Relaxed point defects in CdZn3Sn4N8 (P-4)

Each is one defect in a periodic cell, named by the atoms that it adds and removes. Nearby atoms may have rearranged, and its site needn't be the most stable one. Unless it was free, the lattice is the bulk crystal's, which may come from another functional.

N in place of one Cd atom (Cd3N33Sn16Zn12, charge +3), loosely relaxed in r2SCAN+rVV10:
64
Lattice="9.61 0 0 0 9.61 0 0 0 9.6132" pbc="T T T"
Cd 4.838 0.002 0.017
Cd 4.737 4.78 0.028
Sn 2.442 7.205 0.131
N 0.282 9.153 0.379
N 0.924 0.618 0.976
N 8.763 8.609 0.991
N 6.099 1.3 1.286
N 3.38 3.348 1.25
N 8.357 3.542 1.303
N 1.259 6.052 1.333
N 6.119 6.166 1.278
N 3.588 8.35 1.359
Sn 7.308 0.103 2.4
Zn 4.775 2.375 2.421
Sn 7.2 4.823 2.439
Sn 2.39 4.729 2.455
Zn 4.853 7.2 2.493
Sn 2.38 9.504 2.522
Zn 9.435 2.553 2.63
Zn 0.102 7.097 2.563
N 6.106 8.439 3.544
N 3.537 1.212 3.601
N 5.961 3.604 3.575
N 3.597 5.99 3.596
N 8.399 6.051 3.627
N 8.428 1.224 3.68
N 1.158 3.612 3.68
N 1.164 8.353 3.686
Sn 4.855 0.02 4.734
Zn 2.38 2.427 4.831
Zn 7.169 2.445 4.804
Sn 4.795 4.8 4.802
Zn 2.425 7.168 4.835
Zn 7.195 7.225 4.815
Sn 9.591 9.594 4.838
Sn 9.591 4.871 4.877
N 5.986 1.228 5.949
N 3.624 8.425 5.934
N 1.177 1.199 5.973
N 3.57 3.632 6
N 8.368 3.637 5.967
N 5.994 6.019 5.968
N 8.359 8.446 6.014
N 1.191 6.094 6.087
Zn 2.556 0.181 6.92
Zn 7.168 4.795 7.14
Zn 7.182 0.067 7.169
Sn 4.815 2.436 7.161
Sn 9.521 2.364 7.153
Zn 2.375 4.805 7.175
Sn 4.804 7.224 7.158
Sn 9.516 7.281 7.238
N 3.552 1.199 8.273
N 8.324 1.22 8.313
N 1.242 3.489 8.272
N 6.057 3.577 8.344
N 8.332 6.015 8.301
N 3.445 6.147 8.32
N 6.094 8.363 8.304
N 0.882 8.525 8.921
Sn 2.278 2.231 9.489
Sn 7.252 7.218 9.532
Sn 7.26 2.395 9.574
Cd 0.033 4.778 9.598

N in place of one Cd atom (Cd3N33Sn16Zn12, charge -1), loosely relaxed in r2SCAN+rVV10:
64
Lattice="9.61 0 0 0 9.61 0 0 0 9.6132" pbc="T T T"
Sn 7.277 7.213 -0.001
Sn 2.507 2.202 0.08
N 9.403 0.346 0.362
N 0.241 1.112 1.097
N 6.077 1.279 1.311
N 3.561 3.507 1.319
N 8.292 3.576 1.285
N 1.268 6.081 1.295
N 6.059 6.088 1.271
N 3.612 8.269 1.28
N 8.307 8.238 1.411
Sn 2.508 0.082 2.29
Sn 2.405 4.797 2.429
Zn 0.049 7.234 2.446
Zn 4.852 2.422 2.487
Sn 7.2 4.871 2.459
Zn 4.828 7.179 2.461
Sn 7.195 9.573 2.458
Zn 9.361 2.553 2.623
N 1.285 8.484 3.535
N 3.642 1.218 3.624
N 1.18 3.572 3.593
N 6.037 3.621 3.646
N 3.604 5.992 3.625
N 8.452 6.02 3.646
N 8.371 1.182 3.674
N 5.991 8.381 3.653
Zn 2.422 2.381 4.785
Sn 0.027 4.818 4.83
Sn 4.809 4.806 4.809
Zn 2.426 7.229 4.773
Zn 7.238 7.208 4.819
Sn 0.057 9.608 4.772
Sn 4.8 9.597 4.808
Zn 7.223 2.416 4.852
N 1.244 1.191 5.963
N 6.017 1.188 5.952
N 3.596 3.602 5.972
N 8.464 3.605 6.003
N 1.245 6.01 5.987
N 6.031 5.988 5.978
N 3.611 8.393 5.977
N 8.456 8.411 5.951
Sn 4.838 2.406 7.135
Zn 7.245 9.599 7.117
Sn 0.035 2.341 7.194
Zn 2.417 4.768 7.18
Zn 7.248 4.8 7.153
Sn 4.811 7.18 7.157
Sn 0.055 7.263 7.194
Zn 2.421 9.586 7.164
N 8.225 1.324 8.204
N 3.617 1.217 8.263
N 6.072 3.577 8.3
N 3.512 6.061 8.306
N 8.386 6.058 8.302
N 6.143 8.301 8.266
N 1.309 8.398 8.318
N 1.366 3.411 8.391
Sn 7.196 2.398 9.583
Cd 0.058 4.754 9.585
Cd 4.784 4.805 9.607
Sn 2.38 7.24 9.595
Cd 4.886 9.554 9.58

N in place of one Cd atom (Cd3N33Sn16Zn12, charge +2, atomic moments summing to 0.8 μB), loosely relaxed in r2SCAN+rVV10:
64
Lattice="9.61 0 0 0 9.61 0 0 0 9.6132" pbc="T T T"
Cd 4.734 4.785 0.039
Cd 4.824 9.604 0.025
Sn 2.406 7.212 0.114
N 0.257 9.221 0.326
N 0.949 0.661 0.982
N 8.814 8.541 1.058
N 6.101 1.291 1.291
N 3.377 3.339 1.252
N 8.357 3.536 1.302
N 1.266 6.031 1.334
N 6.137 6.17 1.274
N 3.588 8.323 1.354
Sn 7.32 0.072 2.387
Zn 4.775 2.368 2.422
Sn 7.213 4.829 2.439
Sn 2.392 4.727 2.456
Zn 0.089 7.149 2.507
Zn 4.848 7.193 2.484
Sn 2.369 9.508 2.488
Zn 9.446 2.527 2.614
N 6.099 8.433 3.55
N 3.538 1.203 3.595
N 5.965 3.608 3.571
N 3.602 5.981 3.605
N 8.413 6.06 3.618
N 8.424 1.213 3.675
N 1.155 3.606 3.679
N 1.186 8.351 3.693
Sn 4.839 0.015 4.734
Zn 2.381 2.416 4.827
Zn 7.169 2.439 4.798
Sn 4.799 4.796 4.807
Zn 2.425 7.173 4.836
Zn 7.202 7.225 4.813
Sn 9.6 9.587 4.828
Sn 9.595 4.882 4.87
N 5.976 1.229 5.948
N 1.174 1.199 5.973
N 3.571 3.627 6
N 8.365 3.645 5.963
N 5.996 6.019 5.972
N 3.618 8.427 5.957
N 8.365 8.445 6.009
N 1.188 6.097 6.093
Zn 2.512 0.154 6.976
Sn 9.518 2.367 7.146
Zn 7.179 0.062 7.157
Sn 4.802 2.428 7.173
Zn 2.374 4.804 7.179
Zn 7.172 4.806 7.152
Sn 4.803 7.218 7.171
Sn 9.537 7.311 7.255
N 3.539 1.206 8.289
N 8.311 1.226 8.304
N 1.238 3.488 8.269
N 6.052 3.576 8.347
N 8.334 6.04 8.306
N 3.451 6.135 8.329
N 6.093 8.367 8.304
N 0.922 8.545 8.876
Sn 2.24 2.215 9.512
Sn 7.254 2.391 9.578
Cd 0.028 4.783 9.593
Sn 7.28 7.259 9.551

N in place of one Zn atom (Cd4N33Sn16Zn11, charge +1), loosely relaxed in r2SCAN+rVV10:
64
Lattice="9.61 0 0 0 9.61 0 0 0 9.6132" pbc="T T T"
Sn 2.289 2.444 0.036
Sn 7.245 2.481 0.037
Cd 4.779 4.774 0.037
Sn 2.426 7.22 0.013
N 8.279 3.717 1.226
N 6.063 1.336 1.312
N 3.475 3.481 1.331
N 1.287 6.116 1.312
N 5.988 6.129 1.323
N 8.331 8.273 1.253
N 3.553 8.401 1.291
N 1.147 1.279 1.634
N 9.462 1.346 1.903
Sn 7.152 9.564 2.334
Zn 9.593 7.177 2.446
Zn 4.786 2.416 2.488
Sn 2.371 4.813 2.497
Sn 7.186 4.848 2.46
Zn 4.802 7.239 2.488
Sn 2.491 9.527 2.611
N 8.934 0.994 3.054
N 5.966 3.629 3.643
N 3.628 6.053 3.625
N 3.641 1.222 3.695
N 1.276 3.626 3.705
N 8.4 6.038 3.65
N 1.245 8.29 3.663
N 6.047 8.46 3.657
Zn 2.42 2.458 4.818
Sn 0.017 4.794 4.76
Sn 4.771 4.848 4.827
Zn 7.236 7.229 4.814
Sn 0.152 9.599 4.792
Sn 4.846 0.025 4.858
Zn 2.435 7.152 4.859
Zn 6.987 2.652 5.027
N 8.417 8.523 5.928
N 1.241 1.227 5.991
N 6.004 1.247 6.042
N 3.593 3.648 6.028
N 8.402 3.625 5.968
N 1.186 6.003 5.998
N 6.018 6.034 5.972
N 3.612 8.436 5.999
Sn 9.595 2.411 7.14
Sn 9.599 7.238 7.114
Zn 2.425 0.015 7.165
Zn 7.225 0.041 7.167
Sn 4.743 2.441 7.233
Zn 2.38 4.835 7.163
Zn 7.186 4.831 7.157
Sn 4.81 7.213 7.167
N 8.317 6.104 8.25
N 8.329 1.306 8.329
N 1.232 3.564 8.311
N 6.073 3.559 8.314
N 3.532 6.074 8.324
N 1.308 8.347 8.294
N 6.095 8.373 8.296
N 3.443 1.285 8.382
Cd 9.525 9.503 9.478
Cd 4.832 0.047 9.584
Cd 9.607 4.883 9.611
Sn 7.16 7.153 9.586

N in place of one Zn atom (Cd4N33Sn16Zn11, charge +3), loosely relaxed in r2SCAN+rVV10:
64
Lattice="9.61 0 0 0 9.61 0 0 0 9.6132" pbc="T T T"
Cd 0 4.805 0.021
Cd 4.802 4.776 0.036
Sn 2.397 7.191 0.006
N 6.031 1.317 1.28
N 3.479 3.512 1.327
N 6.151 5.991 1.336
N 1.236 6.079 1.311
N 8.349 8.326 1.292
N 3.498 8.382 1.313
N 0.818 1.484 1.535
N 8.64 3.068 1.5
N 9.293 2.008 2.122
Sn 7.146 9.588 2.352
Zn 4.764 2.416 2.455
Sn 2.381 4.831 2.511
Zn 4.84 7.205 2.475
Zn 9.588 7.185 2.462
Sn 2.369 9.598 2.533
Sn 7.266 4.73 2.556
N 8.667 1.386 3.199
N 3.587 1.227 3.623
N 5.965 3.577 3.633
N 8.443 5.988 3.649
N 3.648 6.07 3.619
N 1.179 8.363 3.631
N 6.037 8.45 3.631
N 1.296 3.651 3.725
Sn 0.069 0.044 4.758
Sn 4.798 0.021 4.809
Zn 2.431 2.46 4.815
Sn 0.068 4.8 4.823
Sn 4.795 4.844 4.819
Zn 2.431 7.204 4.835
Zn 7.228 7.213 4.792
Zn 7.105 2.549 4.919
N 8.407 8.487 5.907
N 1.231 1.217 5.955
N 6.008 1.221 5.989
N 3.624 3.644 6.027
N 8.407 3.622 5.969
N 1.224 6.044 6.008
N 6.038 6.025 5.973
N 3.614 8.437 5.994
Zn 2.418 0.017 7.141
Sn 9.607 2.401 7.114
Zn 7.228 4.835 7.136
Sn 0.005 7.251 7.133
Zn 7.187 9.585 7.115
Sn 4.79 2.431 7.204
Zn 2.41 4.844 7.152
Sn 4.812 7.205 7.164
N 8.366 1.215 8.268
N 1.218 3.578 8.28
N 6.14 3.561 8.342
N 3.55 6.061 8.34
N 8.36 6.068 8.309
N 6.095 8.349 8.324
N 1.317 8.367 8.305
N 3.446 1.305 8.358
Sn 7.207 2.296 9.536
Cd 9.587 9.528 9.547
Sn 2.318 2.516 9.611
Sn 7.207 7.17 9.605
Cd 4.758 9.606 9.57

N in place of one Zn atom (Cd4N33Sn16Zn11, charge -1), loosely relaxed in r2SCAN+rVV10:
64
Lattice="9.61 0 0 0 9.61 0 0 0 9.6132" pbc="T T T"
Cd 0.056 0.012 0.004
Sn 7.276 2.364 0.004
Cd 0.009 4.778 0.01
Sn 2.443 7.167 0.023
Sn 7.217 7.197 0.01
N 6.119 1.249 1.292
N 1.317 1.298 1.316
N 3.588 3.515 1.287
N 1.305 6.03 1.328
N 6.064 6.073 1.295
N 3.581 8.319 1.28
N 8.38 8.32 1.294
N 8.406 3.495 1.35
Zn 4.834 2.347 2.445
Sn 7.191 4.773 2.431
Zn 0.036 7.193 2.434
Sn 2.462 0.006 2.482
Zn 0.037 2.347 2.491
Sn 2.544 4.834 2.463
Zn 4.841 7.224 2.477
Sn 7.233 9.586 2.465
N 3.717 1.158 3.571
N 8.468 1.169 3.638
N 6.031 3.547 3.6
N 8.384 6.026 3.575
N 1.228 8.36 3.598
N 6.036 8.384 3.635
N 1.246 3.692 3.704
N 3.728 6.011 3.663
Zn 7.229 2.349 4.791
Zn 2.439 7.183 4.792
Zn 7.159 7.177 4.792
Sn 0.018 9.525 4.814
Sn 4.819 9.608 4.807
Sn 4.794 4.625 4.87
Sn 9.475 4.917 4.874
N 1.721 3.355 5.014
N 2.742 3.877 5.51
N 6.068 1.137 5.986
N 8.391 3.584 5.981
N 6.015 5.926 5.97
N 1.137 6.085 5.989
N 8.339 8.349 5.954
N 3.629 8.376 5.978
N 1.127 0.914 6.14
Sn 4.856 2.524 7.005
Sn 0.055 2.335 7.078
Sn 4.828 7.161 7.128
Zn 7.231 4.776 7.182
Sn 9.59 7.289 7.198
Zn 2.485 9.585 7.169
Zn 7.223 9.587 7.159
Zn 2.219 4.895 7.256
N 3.609 1.326 8.245
N 8.366 1.234 8.302
N 1.253 3.503 8.313
N 6.172 3.506 8.335
N 3.527 6.013 8.279
N 8.358 6.068 8.326
N 6.082 8.301 8.308
N 1.333 8.316 8.36
Cd 4.827 0.024 9.567
Sn 2.452 2.396 9.581
Cd 4.862 4.756 9.564

N in place of one Zn atom (Cd4N33Sn16Zn11, charge +2, atomic moments summing to 0.7 μB), loosely relaxed in r2SCAN+rVV10:
64
Lattice="9.61 0 0 0 9.61 0 0 0 9.6132" pbc="T T T"
Sn 2.31 2.446 0.034
Cd 4.771 4.772 0.033
Sn 2.433 7.221 0.012
N 8.182 3.811 1.116
N 6.067 1.336 1.318
N 3.481 3.483 1.337
N 1.285 6.117 1.309
N 6.006 6.109 1.321
N 8.334 8.285 1.27
N 3.562 8.387 1.299
N 1.136 1.283 1.627
N 9.467 1.409 1.927
Zn 9.599 7.18 2.448
Sn 7.152 9.567 2.351
Zn 4.783 2.413 2.488
Sn 2.383 4.827 2.488
Sn 7.15 4.883 2.526
Zn 4.81 7.239 2.494
Sn 2.489 9.518 2.608
N 8.926 1.035 3.06
N 3.637 6.049 3.629
N 3.639 1.217 3.686
N 1.259 3.647 3.689
N 5.965 3.617 3.654
N 8.41 6.043 3.661
N 1.248 8.28 3.661
N 6.047 8.455 3.664
Zn 2.404 2.449 4.781
Sn 0.018 4.804 4.786
Sn 4.767 4.844 4.843
Zn 7.232 7.233 4.832
Sn 0.15 9.584 4.785
Sn 4.841 0.024 4.861
Zn 2.441 7.154 4.868
Zn 6.995 2.646 5.041
N 8.421 8.511 5.934
N 1.24 1.222 5.973
N 6.004 1.242 6.044
N 3.574 3.636 6.013
N 8.408 3.623 5.98
N 1.195 6.003 6.009
N 6.021 6.027 5.981
N 3.614 8.433 6.003
Sn 9.607 2.401 7.134
Sn 9.606 7.238 7.123
Zn 2.422 0.013 7.157
Zn 7.224 0.029 7.158
Sn 4.729 2.431 7.218
Zn 2.388 4.833 7.166
Zn 7.188 4.831 7.159
Sn 4.814 7.215 7.175
N 8.347 1.284 8.319
N 1.243 3.546 8.308
N 6.065 3.558 8.308
N 3.536 6.071 8.326
N 8.319 6.096 8.266
N 1.311 8.349 8.298
N 6.101 8.371 8.306
N 3.445 1.276 8.38
Cd 9.54 9.497 9.496
Cd 4.822 0.035 9.588
Sn 7.202 2.414 9.591
Cd 0.051 4.904 9.566
Sn 7.17 7.165 9.595

N in place of one Sn atom (Cd4N33Sn15Zn12, charge +1), loosely relaxed in r2SCAN+rVV10:
64
Lattice="9.61 0 0 0 9.61 0 0 0 9.6132" pbc="T T T"
Cd 4.744 4.762 0.022
Sn 2.382 7.155 0.001
Cd 4.787 9.555 0.007
N 2.814 2.141 0.486
N 1.745 1.529 1.1
N 3.42 3.208 1.123
N 8.42 8.398 1.238
N 6.06 1.251 1.269
N 8.345 3.523 1.3
N 1.241 6.022 1.291
N 6.042 6.095 1.281
N 3.524 8.302 1.298
Sn 2.322 4.661 2.383
Sn 7.196 4.817 2.43
Zn 9.603 7.194 2.424
Sn 7.206 9.582 2.429
Sn 2.479 0.016 2.459
Zn 4.874 2.317 2.487
Zn 4.783 7.176 2.473
Zn 9.505 2.502 2.554
N 3.564 5.895 3.54
N 8.379 1.206 3.625
N 5.967 3.588 3.582
N 8.399 6.025 3.605
N 5.969 8.417 3.629
N 1.178 8.456 3.551
N 3.63 1.224 3.66
N 1.167 3.553 3.667
Zn 2.378 7.18 4.704
Sn 9.586 0 4.796
Zn 2.391 2.377 4.845
Zn 7.134 2.412 4.847
Sn 4.775 4.761 4.796
Sn 9.573 4.815 4.817
Zn 7.183 7.203 4.787
Sn 4.813 0.018 4.861
N 8.35 3.587 5.937
N 5.982 5.983 5.943
N 1.176 6.081 5.906
N 1.211 1.157 5.988
N 3.555 3.607 6.008
N 3.576 8.386 5.965
N 8.358 8.434 5.969
N 5.884 1.248 6.132
Zn 2.229 9.42 7.03
Zn 2.328 4.843 7.116
Zn 7.193 4.786 7.126
Zn 7.203 0.036 7.171
Sn 0.044 2.457 7.169
Sn 4.797 7.174 7.151
Sn 9.553 7.197 7.152
Sn 4.665 2.501 7.342
N 1.302 3.608 8.175
N 8.368 1.261 8.309
N 3.522 6.046 8.308
N 8.292 6.051 8.297
N 1.248 8.308 8.334
N 6.055 8.362 8.291
N 6.091 3.568 8.35
N 3.29 1.622 8.959
Cd 0.058 4.689 9.526
Cd 0.186 0.177 9.611
Sn 7.23 2.387 9.6
Sn 7.225 7.228 9.598

N in place of one Sn atom (Cd4N33Sn15Zn12, charge -1), loosely relaxed in r2SCAN+rVV10:
64
Lattice="9.61 0 0 0 9.61 0 0 0 9.6132" pbc="T T T"
Cd 0.184 0.154 0.039
Cd 4.692 4.642 0.013
Sn 2.434 7.199 0.002
N 2.649 2.189 0.487
N 6.044 1.243 1.245
N 3.372 3.227 1.244
N 6.035 6.042 1.248
N 3.6 8.384 1.236
N 8.411 8.365 1.239
N 1.537 1.548 1.251
N 8.36 3.518 1.277
N 1.277 6.081 1.298
Sn 2.477 0.051 2.423
Zn 4.817 2.348 2.444
Zn 0.052 2.449 2.426
Sn 2.381 4.71 2.405
Sn 7.209 4.799 2.418
Zn 0.018 7.216 2.432
Zn 4.813 7.189 2.432
Sn 7.209 9.6 2.398
N 8.46 1.199 3.558
N 6.004 3.574 3.586
N 3.626 5.928 3.582
N 8.423 6.011 3.6
N 1.241 8.426 3.577
N 6.017 8.388 3.598
N 3.653 1.189 3.671
N 1.195 3.589 3.676
Zn 2.433 7.175 4.749
Zn 2.434 2.385 4.829
Zn 7.205 2.38 4.797
Sn 4.807 4.722 4.828
Sn 9.606 4.812 4.811
Zn 7.208 7.189 4.784
Sn 0.013 9.602 4.775
Sn 4.868 9.607 4.833
N 1.226 1.163 5.984
N 6.032 1.227 5.986
N 3.619 3.539 6.032
N 8.408 3.594 5.976
N 1.221 6.013 5.975
N 6.018 5.971 5.96
N 3.623 8.377 5.959
N 8.413 8.409 5.965
Zn 7.204 0.016 7.147
Zn 2.432 4.79 7.125
Zn 2.385 9.551 7.098
Sn 0.03 2.397 7.172
Zn 7.179 4.756 7.16
Sn 0.004 7.211 7.169
Sn 4.829 7.179 7.164
Sn 4.624 2.217 7.368
N 8.37 1.235 8.323
N 1.45 3.443 8.32
N 6.05 3.504 8.291
N 3.54 6.043 8.314
N 8.363 6.02 8.314
N 1.308 8.359 8.318
N 6.071 8.36 8.318
N 2.411 2.425 8.716
Cd 4.616 0.205 9.414
Sn 7.206 2.393 9.583
Cd 0.107 4.713 9.576
Sn 7.217 7.204 9.593

N in place of one Sn atom (Cd4N33Sn15Zn12, charge -3), loosely relaxed in r2SCAN+rVV10:
64
Lattice="9.61 0 0 0 9.61 0 0 0 9.6132" pbc="T T T"
Sn 2.411 2.434 0.012
Cd 4.837 4.737 0.023
Sn 2.358 7.182 0.03
Sn 7.243 7.237 0.023
Sn 7.357 2.187 0.064
Cd 4.844 9.597 0.081
N 1.228 1.286 1.297
N 1.229 6.059 1.343
N 6.073 6.111 1.314
N 3.514 8.308 1.321
N 8.404 8.363 1.294
N 6.05 1.247 1.44
N 3.58 3.513 1.391
N 8.327 3.527 1.366
Sn 2.334 9.595 2.449
Zn 4.812 2.387 2.5
Zn 9.596 2.392 2.501
Sn 2.386 4.783 2.48
Sn 7.206 4.808 2.476
Zn 4.778 7.187 2.479
Zn 9.597 7.175 2.493
Sn 7.22 9.559 2.516
N 3.596 1.177 3.57
N 1.16 8.357 3.625
N 8.416 1.169 3.685
N 1.19 3.582 3.687
N 5.987 3.621 3.652
N 3.593 5.998 3.671
N 8.424 5.959 3.707
N 5.986 8.347 3.681
Zn 7.107 2.32 4.761
Sn 4.813 4.811 4.846
Zn 2.365 7.192 4.827
Zn 7.228 7.179 4.84
Sn 4.683 9.553 4.785
Sn 0.097 0.054 4.893
Zn 2.418 2.379 4.858
Sn 9.6 4.719 4.915
N 1.5 1.032 5.864
N 5.879 1.158 5.926
N 8.253 3.479 5.977
N 3.638 3.613 6.02
N 1.197 5.972 6.033
N 6.042 5.975 6.04
N 3.596 8.327 6.029
N 8.431 8.397 5.972
N 9.023 2.686 6.908
Zn 7.194 0.039 6.969
Sn 4.8 2.365 7.213
Zn 2.44 4.778 7.211
Zn 7.161 4.754 7.247
Sn 4.863 7.229 7.207
Sn 9.601 7.198 7.189
Zn 2.386 9.608 7.206
N 8.57 1.591 7.285
N 8.307 6.05 8.329
N 6.178 8.433 8.302
N 3.559 1.212 8.385
N 6.159 3.41 8.392
N 1.458 3.689 8.443
N 3.586 6.112 8.365
N 1.196 8.374 8.393
Cd 9.47 0.281 9.419
Cd 9.594 4.696 9.579

N in place of one Sn atom (Cd4N33Sn15Zn12, charge +2, atomic moments summing to 0.7 μB), loosely relaxed in r2SCAN+rVV10:
64
Lattice="9.61 0 0 0 9.61 0 0 0 9.6132" pbc="T T T"
Cd 0.177 0.141 0.017
Sn 7.225 2.382 0.002
Cd 4.765 4.758 0.031
Sn 2.394 7.158 0.005
N 2.77 2.177 0.458
N 1.717 1.544 1.088
N 3.393 3.229 1.105
N 8.417 8.388 1.25
N 6.048 1.25 1.269
N 8.341 3.512 1.315
N 1.259 6.021 1.299
N 6.046 6.092 1.289
N 3.532 8.313 1.291
Sn 2.48 0.021 2.45
Sn 2.331 4.665 2.406
Sn 7.192 4.815 2.444
Zn 0.004 7.191 2.428
Sn 7.203 9.582 2.431
Zn 4.872 2.315 2.49
Zn 9.523 2.492 2.549
Zn 4.786 7.18 2.474
N 3.575 5.898 3.549
N 8.388 1.202 3.625
N 5.972 3.578 3.594
N 8.405 6.023 3.609
N 1.197 8.446 3.552
N 5.973 8.413 3.631
N 3.629 1.225 3.655
N 1.173 3.547 3.678
Zn 2.394 7.176 4.71
Zn 2.404 2.375 4.843
Zn 7.142 2.398 4.839
Sn 4.783 4.761 4.799
Sn 9.582 4.817 4.808
Zn 7.186 7.201 4.787
Sn 9.593 9.591 4.781
Sn 4.813 0.011 4.856
N 8.363 3.591 5.949
N 5.992 5.978 5.948
N 1.184 6.058 5.93
N 1.224 1.145 5.987
N 3.565 3.597 6.017
N 3.585 8.38 5.969
N 8.367 8.43 5.97
N 5.899 1.238 6.122
Zn 2.241 9.403 7.035
Sn 9.587 2.37 7.111
Zn 7.189 4.79 7.129
Zn 2.397 4.879 7.09
Zn 7.199 0.021 7.17
Sn 4.81 7.175 7.155
Sn 9.556 7.201 7.155
Sn 4.7 2.492 7.331
N 1.151 3.742 8.07
N 8.368 1.244 8.33
N 3.537 6.04 8.318
N 8.299 6.045 8.302
N 1.252 8.303 8.339
N 6.058 8.363 8.299
N 6.106 3.563 8.353
N 3.246 1.659 8.927
Cd 9.607 4.744 9.597
Sn 7.221 7.228 9.605
Cd 4.772 9.576 9.605

N in place of one Sn atom (Cd4N33Sn15Zn12, charge -2, atomic moments summing to 0.8 μB), loosely relaxed in r2SCAN+rVV10:
64
Lattice="9.61 0 0 0 9.61 0 0 0 9.6132" pbc="T T T"
Cd 4.859 4.733 0.02
Sn 2.36 7.208 0.033
Sn 7.241 7.22 0.029
Cd 4.841 0.012 0.082
Sn 7.382 2.209 0.089
N 1.24 1.29 1.301
N 1.229 6.076 1.339
N 6.072 6.106 1.328
N 3.526 8.319 1.327
N 8.396 8.351 1.306
N 6.04 1.273 1.447
N 3.565 3.521 1.362
N 8.342 3.548 1.39
Sn 2.352 9.605 2.447
Zn 0.004 2.404 2.501
Zn 4.787 2.409 2.5
Sn 2.399 4.804 2.466
Sn 7.214 4.819 2.493
Zn 4.779 7.187 2.483
Zn 9.602 7.181 2.501
Sn 7.212 9.566 2.504
N 3.592 1.184 3.602
N 1.178 8.374 3.642
N 8.416 1.177 3.674
N 1.221 3.591 3.677
N 5.984 3.63 3.664
N 3.594 6.008 3.68
N 8.436 5.958 3.732
N 5.997 8.346 3.683
Zn 7.1 2.322 4.731
Zn 2.439 2.404 4.846
Zn 2.373 7.195 4.838
Zn 7.231 7.17 4.847
Sn 4.713 9.555 4.784
Sn 0.066 0.038 4.868
Sn 0.034 4.726 4.909
Sn 4.806 4.818 4.858
N 1.433 1.107 5.873
N 5.914 1.161 5.931
N 8.341 3.434 5.976
N 3.641 3.615 6.037
N 1.214 5.983 6.042
N 3.583 8.368 6.035
N 8.432 8.394 5.977
N 6.037 5.977 6.056
N 9.038 2.485 6.749
Zn 7.15 9.576 6.969
Zn 2.372 0.035 7.203
Sn 4.815 2.367 7.213
Zn 7.177 4.736 7.249
Zn 2.428 4.769 7.236
Sn 4.836 7.227 7.216
Sn 9.605 7.199 7.195
N 8.482 1.534 7.287
N 8.31 6.047 8.325
N 6.156 8.415 8.32
N 3.553 1.228 8.376
N 6.176 3.404 8.393
N 1.372 3.632 8.374
N 3.574 6.108 8.382
N 1.2 8.393 8.384
Cd 9.46 0.268 9.449
Sn 2.382 2.447 9.602
Cd 9.603 4.7 9.583

Cd in place of one N atom (Cd5N31Sn16Zn12, charge +1), loosely relaxed in r2SCAN+rVV10:
64
Lattice="9.61 0 0 0 9.61 0 0 0 9.6132" pbc="T T T"
Cd 4.775 0.024 0.013
Cd 0.163 0.12 0.029
Cd 4.804 4.773 0.007
N 6.048 6.171 1.234
N 6.097 1.275 1.31
N 3.486 3.447 1.27
N 8.261 3.633 1.3
N 1.273 6.087 1.281
N 3.591 8.278 1.314
N 8.453 8.39 1.276
Cd 1.289 1.927 1.997
Zn 4.802 2.364 2.45
Sn 2.432 4.838 2.425
Sn 7.118 4.948 2.44
Sn 7.197 9.552 2.434
Zn 0.023 7.185 2.452
Zn 4.833 7.199 2.481
Sn 2.459 9.355 2.645
Zn 8.806 2.72 2.898
N 1.165 3.597 3.594
N 6.007 3.612 3.587
N 3.636 5.996 3.634
N 8.402 6.045 3.622
N 6.035 8.357 3.643
N 3.706 1.146 3.687
N 8.311 1.102 3.744
N 1.193 8.183 3.779
Zn 2.46 2.355 4.832
Sn 4.843 4.814 4.808
Sn 0.003 4.877 4.814
Sn 0.044 9.549 4.814
Zn 7.119 2.427 4.878
Zn 2.485 7.138 4.902
Zn 7.247 7.223 4.851
Sn 4.907 9.586 4.862
N 3.638 3.608 5.947
N 8.381 3.638 5.922
N 1.22 1.188 5.957
N 6.09 1.186 6.03
N 1.217 6.012 5.994
N 6.046 6.005 5.989
N 3.664 8.395 6.003
N 8.427 8.418 6.026
Sn 4.874 2.431 7.123
Sn 9.6 2.429 7.08
Zn 2.472 4.86 7.067
Zn 2.441 9.596 7.109
Zn 7.281 0.016 7.195
Zn 7.244 4.835 7.159
Sn 0.039 7.222 7.188
Sn 4.869 7.211 7.195
N 1.26 3.683 8.09
N 3.605 1.261 8.201
N 8.4 1.302 8.338
N 6.122 3.568 8.306
N 3.563 6.061 8.3
N 8.367 6.073 8.322
N 1.327 8.379 8.33
N 6.118 8.398 8.329
Sn 2.351 2.439 9.298
Sn 7.208 2.404 9.606
Cd 0.047 4.765 9.59
Sn 2.44 7.196 9.602
Sn 7.274 7.262 9.591

Cd in place of one N atom (Cd5N31Sn16Zn12, charge +3), loosely relaxed in r2SCAN+rVV10:
64
Lattice="9.61 0 0 0 9.61 0 0 0 9.6132" pbc="T T T"
Sn 2.44 2.413 0.026
Sn 7.205 7.201 0.013
Sn 2.414 7.276 0.017
Cd 0.003 9.604 0.007
Cd 4.845 9.608 0.004
Sn 7.311 2.412 0.115
N 1.282 1.288 1.295
N 6.076 1.294 1.309
N 3.551 3.549 1.307
N 8.41 3.596 1.343
N 1.276 6.124 1.286
N 6.058 6.084 1.308
N 3.616 8.319 1.295
N 8.351 8.334 1.293
Zn 4.827 2.426 2.443
Zn 9.593 2.409 2.428
Sn 2.428 4.865 2.434
Zn 9.59 7.202 2.446
Sn 2.412 9.541 2.394
Sn 7.191 4.836 2.483
Zn 4.835 7.175 2.491
Sn 7.207 9.593 2.45
N 3.625 1.169 3.556
N 8.444 1.206 3.592
N 5.988 3.598 3.639
N 1.156 3.681 3.576
N 8.402 6.045 3.637
N 1.211 8.383 3.605
N 6.001 8.396 3.623
N 3.628 5.994 3.68
Zn 2.105 2.155 4.245
Zn 7.251 2.418 4.715
Sn 9.578 4.847 4.806
Zn 2.424 7.226 4.792
Zn 7.179 7.199 4.787
Sn -0.001 9.584 4.756
Sn 4.804 9.594 4.777
Sn 4.778 4.732 4.873
N 6.147 1.114 5.888
N 1.232 1.256 5.935
N 8.398 8.431 5.939
N 8.376 3.629 5.958
N 6.002 5.977 5.986
N 1.156 6.082 5.958
N 3.609 8.426 5.972
Cd 2.871 3.057 6.455
Sn 9.511 2.389 7.127
Zn 7.249 4.861 7.142
Sn 4.818 7.217 7.14
Zn 2.431 9.589 7.112
Sn 9.571 7.295 7.163
Zn 7.261 9.523 7.162
Sn 5.284 2.2 7.329
Zn 2.074 5.266 7.453
N 3.58 1.354 8.213
N 1.347 3.509 8.196
N 8.305 1.257 8.321
N 3.548 6.118 8.349
N 8.355 6.096 8.307
N 6.091 8.342 8.304
N 1.308 8.395 8.288
N 6.231 3.597 8.405
Cd 0.016 4.845 9.612
Cd 4.817 4.807 9.609
